Relaxed structures from a DFT study of the aqueous oxidation of the Ga-P bond of GaCl2(H2O)-PH2 (a cluster model of GaP) by Br2; 3 further explicit waters, multistep oxidation

They can include metastable forms and fragments. Learned potentials proposed many of the starting structures.

The reactants' complex (2 Br, 2 Cl, 1 Ga, 10 H, 4 O and 1 P atoms, singlet), relaxed in B3LYP-D4 in a continuum of water:
20
pbc="F F F"
O -1.316 -1.087 -0.352
Ga -0.229 0.097 -1.451
Cl 1.897 -0.462 -0.759
Cl -0.45 -0.826 -3.463
P -0.704 2.359 -1.186
Br 4.142 4.274 -1.53
Br 3.162 2.129 -1.192
O 1.084 0.757 2.275
O -0.587 -3.611 -0.364
O -1.45 -0.255 2.096
H -1.049 -2.06 -0.354
H -1.402 -0.78 0.616
H -0.368 2.338 0.196
H -2.086 2.102 -0.961
H 1.082 1.722 2.168
H 1.468 0.424 1.444
H 0.38 -3.676 -0.43
H -0.919 -4.08 -1.147
H -2.093 0.467 2.174
H -0.563 0.169 2.221

The products' complex (2 Br, 2 Cl, 1 Ga, 10 H, 4 O and 1 P atoms, singlet), relaxed in B3LYP-D4 in a continuum of water:
20
pbc="F F F"
O 1.3 -2.563 0.413
Ga -1.605 -0.653 -2.222
Cl -2.677 -0.785 -4.154
Cl -2.521 1.005 -1.033
P 1.307 2.642 -0.302
Br 0.691 -0.221 -2.577
Br -1.879 -2.688 -1.018
O 1.037 -0.352 1.719
O -1.474 0.154 1.958
O 2.081 1.596 0.472
H 1.397 -3.316 1.018
H 1.456 0.426 1.192
H -0.058 2.35 -0.456
H 1.341 3.912 0.298
H 1.155 -1.221 1.195
H 0.458 -2.722 -0.053
H 1.787 2.849 -1.605
H -1.975 -0.618 2.265
H -1.854 0.372 1.085
H 0.033 -0.17 1.806

An intermediate (2 Br, 2 Cl, 1 Ga, 10 H, 4 O and 1 P atoms, singlet), relaxed in B3LYP-D4 in a continuum of water:
20
pbc="F F F"
O -0.061 -0.022 -0.864
Ga 1.102 -0.459 0.605
Cl 2.304 -2.315 0.497
Cl 1.502 1.096 2.124
P 3.001 0.583 -0.936
Br -3.353 0.059 1.513
Br 2.747 2.72 -1.591
O -0.457 -1.348 1.565
O -1.443 2.098 -0.35
O -2.167 -1.501 -1.225
H -0.534 0.871 -0.717
H -0.815 -0.684 -1.033
H 4.308 0.642 -0.407
H 3.283 -0.024 -2.179
H -1.33 -0.859 1.584
H -0.288 -1.653 2.474
H -0.96 2.739 0.197
H -2.051 -2.448 -1.045
H -2.084 1.671 0.262
H -2.705 -1.165 -0.473
